Relaxed structures from a DFT study of the reaction SiHCl3(g) → SiCl3* + H* (dissociative adsorption) at two neighbouring atoms of a step's edge (bare Si and bare Si) on otherwise H-covered Si(001)-2×1 with unrebonded SB steps

They can include metastable forms and reference structures, such as a clean host or a free molecule. Learned potentials proposed many of the starting structures, and made any amorphous part.

A slab (Cl3H99Si205, net moment 2 μB), relaxed in r2SCAN+rVV10 with the first 128 atoms held:
307
Lattice="15.3748 0 0 0 30.7495 0 0 0 25" pbc="T T F"
H 1.922 0.789 6
H 5.766 0.789 6
H 9.609 0.789 6
H 13.453 0.789 6
H 1.922 3.055 6
H 5.766 3.055 6
H 9.609 3.055 6
H 13.453 3.055 6
H 1.922 4.633 6
H 5.766 4.633 6
H 9.609 4.633 6
H 13.453 4.633 6
H 1.922 6.899 6
H 5.766 6.899 6
H 9.609 6.899 6
H 13.453 6.899 6
H 1.922 8.476 6
H 5.766 8.476 6
H 9.609 8.476 6
H 13.453 8.476 6
H 1.922 10.742 6
H 5.766 10.742 6
H 9.609 10.742 6
H 13.453 10.742 6
H 1.922 12.32 6
H 5.766 12.32 6
H 9.609 12.32 6
H 13.453 12.32 6
H 1.922 14.586 6
H 5.766 14.586 6
H 9.609 14.586 6
H 13.453 14.586 6
H 1.922 16.164 6
H 5.766 16.164 6
H 9.609 16.164 6
H 13.453 16.164 6
H 1.922 18.43 6
H 5.766 18.43 6
H 9.609 18.43 6
H 13.453 18.43 6
H 1.922 20.007 6
H 5.766 20.007 6
H 9.609 20.007 6
H 13.453 20.007 6
H 1.922 22.273 6
H 5.766 22.273 6
H 9.609 22.273 6
H 13.453 22.273 6
H 1.922 23.851 6
H 5.766 23.851 6
H 9.609 23.851 6
H 13.453 23.851 6
H 1.922 26.117 6
H 5.766 26.117 6
H 9.609 26.117 6
H 13.453 26.117 6
H 1.922 27.695 6
H 5.766 27.695 6
H 9.609 27.695 6
H 13.453 27.695 6
H 1.922 29.961 6
H 5.766 29.961 6
H 9.609 29.961 6
H 13.453 29.961 6
Si 1.922 1.922 6.968
Si 5.766 1.922 6.968
Si 9.609 1.922 6.968
Si 13.453 1.922 6.968
Si 1.922 5.766 6.968
Si 5.766 5.766 6.968
Si 9.609 5.766 6.968
Si 13.453 5.766 6.968
Si 1.922 9.609 6.968
Si 5.766 9.609 6.968
Si 9.609 9.609 6.968
Si 13.453 9.609 6.968
Si 1.922 13.453 6.968
Si 5.766 13.453 6.968
Si 9.609 13.453 6.968
Si 13.453 13.453 6.968
Si 1.922 17.297 6.968
Si 5.766 17.297 6.968
Si 9.609 17.297 6.968
Si 13.453 17.297 6.968
Si 1.922 21.14 6.968
Si 5.766 21.14 6.968
Si 9.609 21.14 6.968
Si 13.453 21.14 6.968
Si 1.922 24.984 6.968
Si 5.766 24.984 6.968
Si 9.609 24.984 6.968
Si 13.453 24.984 6.968
Si 1.922 28.828 6.968
Si 5.766 28.828 6.968
Si 9.609 28.828 6.968
Si 13.453 28.828 6.968
Si 0 1.922 8.327
Si 3.844 1.922 8.327
Si 7.687 1.922 8.327
Si 11.531 1.922 8.327
Si 0 5.766 8.327
Si 3.844 5.766 8.327
Si 7.687 5.766 8.327
Si 11.531 5.766 8.327
Si 0 9.609 8.327
Si 3.844 9.609 8.327
Si 7.687 9.609 8.327
Si 11.531 9.609 8.327
Si 0 13.453 8.327
Si 3.844 13.453 8.327
Si 7.687 13.453 8.327
Si 11.531 13.453 8.327
Si 0 17.297 8.327
Si 3.844 17.297 8.327
Si 7.687 17.297 8.327
Si 11.531 17.297 8.327
Si 0 21.14 8.327
Si 3.844 21.14 8.327
Si 7.687 21.14 8.327
Si 11.531 21.14 8.327
Si 0 24.984 8.327
Si 3.844 24.984 8.327
Si 7.687 24.984 8.327
Si 11.531 24.984 8.327
Si 0 28.828 8.327
Si 3.844 28.828 8.327
Si 7.687 28.828 8.327
Si 11.531 28.828 8.327
Si 0 0.002 9.624
Si 3.844 0.002 9.624
Si 7.687 0.002 9.624
Si 11.531 0.002 9.624
Si -0.001 7.686 9.625
Si 3.841 7.685 9.623
Si 7.687 7.686 9.625
Si 11.53 7.686 9.625
Si 0 3.844 9.746
Si 3.842 3.843 9.745
Si 7.688 3.844 9.746
Si 11.531 3.843 9.745
Si 3.86 11.514 9.715
Si 7.672 11.514 9.715
Si 11.547 11.514 9.715
Si 15.358 11.514 9.715
Si 3.862 15.372 9.684
Si 7.664 15.37 9.686
Si 11.557 15.371 9.685
Si 15.358 15.372 9.685
Si 3.878 19.218 9.683
Si 7.654 19.217 9.683
Si 11.565 19.217 9.683
Si 15.341 19.218 9.683
Si 3.864 23.065 9.686
Si 7.667 23.065 9.686
Si 11.552 23.065 9.686
Si 15.355 23.065 9.686
Si 3.861 26.923 9.714
Si 7.67 26.923 9.714
Si 11.548 26.923 9.714
Si 15.358 26.923 9.714
Si 1.922 0.021 10.932
Si 5.765 0.005 10.932
Si 9.609 0.02 10.932
Si 13.453 0.006 10.932
Si 1.921 7.667 10.933
Si 5.762 7.677 10.929
Si 9.609 7.666 10.935
Si 13.452 7.68 10.933
Si 1.923 15.328 10.995
Si 9.612 15.33 10.984
Si 1.922 19.218 10.954
Si 9.609 19.215 10.956
Si 1.922 23.109 10.995
Si 9.609 23.109 10.994
Si 5.764 3.841 11.149
Si 1.922 11.444 11.054
Si 9.609 11.442 11.055
Si 5.767 11.516 11.139
Si 13.452 11.516 11.14
Si 5.762 15.386 11.1
Si 13.457 15.385 11.101
Si 5.766 19.216 11.127
Si 13.453 19.216 11.126
Si 5.766 23.05 11.1
Si 13.453 23.051 11.1
Si 5.765 26.918 11.14
Si 13.453 26.919 11.14
Si 1.922 26.993 11.052
Si 9.609 26.993 11.052
Si 1.921 3.843 11.154
Si 9.611 3.842 11.153
Si 13.452 3.844 11.153
Si 1.924 13.383 12.336
Si 9.616 13.38 12.338
Si 1.923 17.286 12.269
Si 9.609 17.28 12.27
Si 1.922 21.15 12.268
Si 9.609 21.15 12.268
Si 1.922 25.054 12.334
Si 9.609 25.054 12.333
Si 1.922 1.831 12.416
Si 5.765 1.824 12.411
Si 9.609 1.83 12.416
Si 13.453 1.825 12.412
Si 1.921 5.856 12.417
Si 5.761 5.858 12.408
Si 9.612 5.854 12.416
Si 13.451 5.863 12.414
Si 1.921 9.487 12.401
Si 5.759 9.499 12.401
Si 9.608 9.488 12.404
Si 13.453 9.501 12.406
Si 1.922 28.949 12.399
Si 5.765 28.934 12.408
Si 9.609 28.949 12.399
Si 13.453 28.935 12.407
Si 5.76 13.475 12.499
Si 13.458 13.474 12.502
Si 5.767 17.291 12.527
Si 13.454 17.292 12.524
Si 5.766 21.142 12.522
Si 13.453 21.142 12.522
Si 5.766 24.955 12.496
Si 13.453 24.956 12.496
Si -0.001 1.21 13.629
Si 3.844 1.21 13.629
Si 7.686 1.21 13.628
Si 11.532 1.21 13.629
Si -0.001 6.477 13.63
Si 3.844 6.476 13.629
Si 7.684 6.466 13.622
Si 11.531 6.481 13.634
Si -0.001 8.889 13.625
Si 3.842 8.887 13.626
Si 7.679 8.873 13.607
Si 11.532 8.895 13.627
Si 0 29.548 13.624
Si 3.843 29.548 13.624
Si 7.688 29.548 13.624
Si 11.531 29.548 13.624
Si 11.462 13.533 13.744
Si 7.762 13.55 13.724
Si 0.075 13.478 13.774
Si 3.772 13.477 13.777
Si 0.112 17.297 13.763
Si 3.733 17.296 13.764
Si 7.801 17.3 13.766
Si 11.42 17.3 13.76
Si 0.111 21.139 13.761
Si 3.733 21.139 13.761
Si 7.799 21.144 13.761
Si 11.421 21.143 13.76
Si 0.071 24.957 13.769
Si 3.773 24.956 13.769
Si 7.759 24.959 13.768
Si 11.46 24.959 13.768
H 0.096 12.261 14.645
H 3.753 12.259 14.647
H 0.088 26.174 14.64
H 3.757 26.174 14.64
H 7.775 26.178 14.636
H 11.444 26.178 14.637
H 3.847 1.738 15.025
H 7.684 1.738 15.025
H 11.534 1.738 15.026
H 15.371 1.738 15.025
H 3.848 5.946 15.025
H 7.68 5.948 15.023
H 15.371 5.949 15.026
H 11.533 5.952 15.03
H 0.005 9.419 15.02
H 3.841 9.419 15.02
H 7.658 9.376 15.01
H 11.532 9.432 15.02
Si 0.717 15.387 15
Si 3.129 15.388 15.002
Si 8.409 15.392 15.016
Si 10.816 15.394 15.013
Si 0.719 19.218 14.98
Si 3.126 19.218 14.98
Si 8.407 19.225 14.98
Si 10.813 19.224 14.979
Si 0.716 23.049 14.996
Si 3.128 23.049 14.996
Si 8.404 23.053 14.996
Si 10.815 23.053 14.996
H 0.008 29.018 15.019
H 3.836 29.018 15.019
H 7.695 29.018 15.019
H 11.523 29.018 15.019
H 9.322 11.312 15.328
H 0.18 15.406 16.393
H 3.666 15.407 16.394
H 7.852 15.408 16.399
H 11.374 15.435 16.395
H 0.182 19.219 16.373
H 3.663 19.219 16.373
H 7.87 19.224 16.373
H 11.352 19.221 16.371
H 0.18 23.031 16.389
H 3.664 23.031 16.389
H 7.867 23.033 16.389
H 11.352 23.033 16.389
Si 8.92 11.327 16.74
Cl 6.916 11.639 16.906
Cl 9.404 9.56 17.617
Cl 9.902 12.838 17.682

A slab (Cl3H99Si205, net moment 2 μB), relaxed in r2SCAN+rVV10 with the first 128 atoms held:
307
Lattice="15.3748 0 0 0 30.7495 0 0 0 25" pbc="T T F"
H 1.922 0.789 6
H 5.766 0.789 6
H 9.609 0.789 6
H 13.453 0.789 6
H 1.922 3.055 6
H 5.766 3.055 6
H 9.609 3.055 6
H 13.453 3.055 6
H 1.922 4.633 6
H 5.766 4.633 6
H 9.609 4.633 6
H 13.453 4.633 6
H 1.922 6.899 6
H 5.766 6.899 6
H 9.609 6.899 6
H 13.453 6.899 6
H 1.922 8.476 6
H 5.766 8.476 6
H 9.609 8.476 6
H 13.453 8.476 6
H 1.922 10.742 6
H 5.766 10.742 6
H 9.609 10.742 6
H 13.453 10.742 6
H 1.922 12.32 6
H 5.766 12.32 6
H 9.609 12.32 6
H 13.453 12.32 6
H 1.922 14.586 6
H 5.766 14.586 6
H 9.609 14.586 6
H 13.453 14.586 6
H 1.922 16.164 6
H 5.766 16.164 6
H 9.609 16.164 6
H 13.453 16.164 6
H 1.922 18.43 6
H 5.766 18.43 6
H 9.609 18.43 6
H 13.453 18.43 6
H 1.922 20.007 6
H 5.766 20.007 6
H 9.609 20.007 6
H 13.453 20.007 6
H 1.922 22.273 6
H 5.766 22.273 6
H 9.609 22.273 6
H 13.453 22.273 6
H 1.922 23.851 6
H 5.766 23.851 6
H 9.609 23.851 6
H 13.453 23.851 6
H 1.922 26.117 6
H 5.766 26.117 6
H 9.609 26.117 6
H 13.453 26.117 6
H 1.922 27.695 6
H 5.766 27.695 6
H 9.609 27.695 6
H 13.453 27.695 6
H 1.922 29.961 6
H 5.766 29.961 6
H 9.609 29.961 6
H 13.453 29.961 6
Si 1.922 1.922 6.968
Si 5.766 1.922 6.968
Si 9.609 1.922 6.968
Si 13.453 1.922 6.968
Si 1.922 5.766 6.968
Si 5.766 5.766 6.968
Si 9.609 5.766 6.968
Si 13.453 5.766 6.968
Si 1.922 9.609 6.968
Si 5.766 9.609 6.968
Si 9.609 9.609 6.968
Si 13.453 9.609 6.968
Si 1.922 13.453 6.968
Si 5.766 13.453 6.968
Si 9.609 13.453 6.968
Si 13.453 13.453 6.968
Si 1.922 17.297 6.968
Si 5.766 17.297 6.968
Si 9.609 17.297 6.968
Si 13.453 17.297 6.968
Si 1.922 21.14 6.968
Si 5.766 21.14 6.968
Si 9.609 21.14 6.968
Si 13.453 21.14 6.968
Si 1.922 24.984 6.968
Si 5.766 24.984 6.968
Si 9.609 24.984 6.968
Si 13.453 24.984 6.968
Si 1.922 28.828 6.968
Si 5.766 28.828 6.968
Si 9.609 28.828 6.968
Si 13.453 28.828 6.968
Si 0 1.922 8.327
Si 3.844 1.922 8.327
Si 7.687 1.922 8.327
Si 11.531 1.922 8.327
Si 0 5.766 8.327
Si 3.844 5.766 8.327
Si 7.687 5.766 8.327
Si 11.531 5.766 8.327
Si 0 9.609 8.327
Si 3.844 9.609 8.327
Si 7.687 9.609 8.327
Si 11.531 9.609 8.327
Si 0 13.453 8.327
Si 3.844 13.453 8.327
Si 7.687 13.453 8.327
Si 11.531 13.453 8.327
Si 0 17.297 8.327
Si 3.844 17.297 8.327
Si 7.687 17.297 8.327
Si 11.531 17.297 8.327
Si 0 21.14 8.327
Si 3.844 21.14 8.327
Si 7.687 21.14 8.327
Si 11.531 21.14 8.327
Si 0 24.984 8.327
Si 3.844 24.984 8.327
Si 7.687 24.984 8.327
Si 11.531 24.984 8.327
Si 0 28.828 8.327
Si 3.844 28.828 8.327
Si 7.687 28.828 8.327
Si 11.531 28.828 8.327
Si 0 0.002 9.624
Si 3.844 0.002 9.624
Si 7.687 0.002 9.624
Si 11.531 0.002 9.624
Si 0 7.686 9.625
Si 3.841 7.685 9.623
Si 7.688 7.686 9.625
Si 11.53 7.686 9.625
Si 0 3.844 9.746
Si 3.842 3.843 9.745
Si 7.688 3.844 9.746
Si 11.531 3.843 9.745
Si 3.861 11.514 9.715
Si 7.671 11.514 9.715
Si 11.547 11.514 9.715
Si 15.358 11.514 9.715
Si 3.862 15.373 9.684
Si 7.663 15.37 9.687
Si 11.557 15.371 9.684
Si 15.358 15.371 9.686
Si 3.878 19.218 9.683
Si 7.653 19.217 9.683
Si 11.565 19.217 9.683
Si 15.341 19.218 9.683
Si 3.864 23.065 9.686
Si 7.667 23.065 9.686
Si 11.551 23.065 9.686
Si 15.355 23.065 9.686
Si 3.861 26.923 9.714
Si 7.67 26.923 9.714
Si 11.548 26.923 9.714
Si 15.358 26.923 9.714
Si 1.922 0.021 10.932
Si 5.765 0.005 10.932
Si 9.609 0.021 10.932
Si 13.453 0.006 10.932
Si 1.921 7.667 10.933
Si 5.763 7.677 10.929
Si 9.609 7.667 10.934
Si 13.452 7.68 10.933
Si 1.923 15.328 10.995
Si 9.612 15.33 10.984
Si 1.922 19.217 10.954
Si 9.609 19.215 10.956
Si 1.922 23.109 10.995
Si 9.609 23.109 10.994
Si 5.764 3.841 11.149
Si 1.923 11.444 11.054
Si 9.609 11.442 11.054
Si 5.766 11.516 11.139
Si 13.452 11.516 11.14
Si 5.762 15.385 11.1
Si 13.456 15.386 11.1
Si 5.766 19.215 11.127
Si 13.453 19.217 11.126
Si 5.765 23.05 11.1
Si 13.453 23.051 11.1
Si 5.765 26.918 11.14
Si 13.453 26.919 11.14
Si 1.922 26.993 11.052
Si 9.609 26.994 11.052
Si 1.921 3.843 11.154
Si 9.611 3.843 11.153
Si 13.452 3.844 11.153
Si 1.925 13.383 12.337
Si 9.615 13.38 12.338
Si 1.923 17.286 12.27
Si 9.608 17.279 12.27
Si 1.922 21.149 12.268
Si 9.609 21.149 12.268
Si 1.922 25.054 12.334
Si 9.609 25.054 12.333
Si 1.922 1.831 12.416
Si 5.765 1.824 12.411
Si 9.61 1.83 12.416
Si 13.453 1.825 12.412
Si 1.921 5.856 12.417
Si 5.762 5.858 12.408
Si 9.612 5.855 12.417
Si 13.451 5.863 12.414
Si 1.922 9.487 12.401
Si 5.759 9.499 12.401
Si 9.608 9.489 12.402
Si 13.453 9.502 12.406
Si 1.922 28.949 12.399
Si 5.765 28.934 12.408
Si 9.609 28.949 12.399
Si 13.453 28.935 12.407
Si 5.76 13.475 12.499
Si 13.459 13.474 12.501
Si 5.767 17.29 12.527
Si 13.454 17.292 12.525
Si 5.766 21.141 12.522
Si 13.453 21.142 12.522
Si 5.766 24.955 12.496
Si 13.453 24.955 12.496
Si -0.001 1.21 13.629
Si 3.844 1.209 13.629
Si 7.687 1.21 13.629
Si 11.532 1.209 13.629
Si -0.001 6.477 13.63
Si 3.844 6.476 13.63
Si 7.685 6.468 13.623
Si 11.531 6.482 13.634
Si 0 8.889 13.625
Si 3.843 8.888 13.626
Si 7.68 8.876 13.608
Si 11.532 8.896 13.626
Si 0 29.548 13.624
Si 3.843 29.548 13.624
Si 7.688 29.548 13.624
Si 11.531 29.548 13.624
Si 7.761 13.546 13.725
Si 11.462 13.534 13.742
Si 0.076 13.479 13.774
Si 3.772 13.477 13.778
Si 0.112 17.297 13.763
Si 3.733 17.296 13.764
Si 7.8 17.299 13.767
Si 11.419 17.299 13.76
Si 0.111 21.139 13.762
Si 3.733 21.138 13.762
Si 7.798 21.144 13.761
Si 11.42 21.141 13.76
Si 0.071 24.956 13.769
Si 3.773 24.956 13.769
Si 7.759 24.96 13.768
Si 11.46 24.958 13.768
H 0.095 12.261 14.644
H 3.753 12.259 14.648
H 0.088 26.174 14.64
H 3.757 26.173 14.64
H 7.775 26.179 14.636
H 11.444 26.176 14.638
H 3.847 1.738 15.025
H 7.684 1.738 15.025
H 11.534 1.738 15.026
H 15.371 1.738 15.025
H 3.848 5.946 15.025
H 7.681 5.949 15.024
H 15.371 5.949 15.026
H 11.533 5.955 15.031
H 0.005 9.42 15.02
H 3.841 9.419 15.021
H 7.661 9.38 15.01
H 11.532 9.436 15.019
Si 0.717 15.388 15
Si 3.128 15.387 15.002
Si 8.407 15.39 15.014
Si 10.814 15.392 15.014
Si 0.719 19.218 14.98
Si 3.126 19.218 14.98
Si 8.406 19.225 14.98
Si 10.812 19.222 14.98
Si 0.717 23.049 14.996
Si 3.128 23.049 14.996
Si 8.404 23.054 14.996
Si 10.815 23.051 14.996
H 0.008 29.018 15.019
H 3.836 29.018 15.019
H 7.695 29.019 15.019
H 11.523 29.018 15.019
H 9.332 11.33 15.354
H 0.179 15.406 16.392
H 3.664 15.407 16.395
H 7.853 15.404 16.398
H 11.373 15.435 16.395
H 0.182 19.219 16.374
H 3.663 19.219 16.374
H 7.87 19.224 16.373
H 11.351 19.22 16.372
H 0.18 23.031 16.389
H 3.664 23.031 16.389
H 7.868 23.033 16.389
H 11.352 23.032 16.389
Si 8.911 11.33 16.761
Cl 6.904 11.632 16.906
Cl 9.393 9.558 17.629
Cl 9.876 12.838 17.727
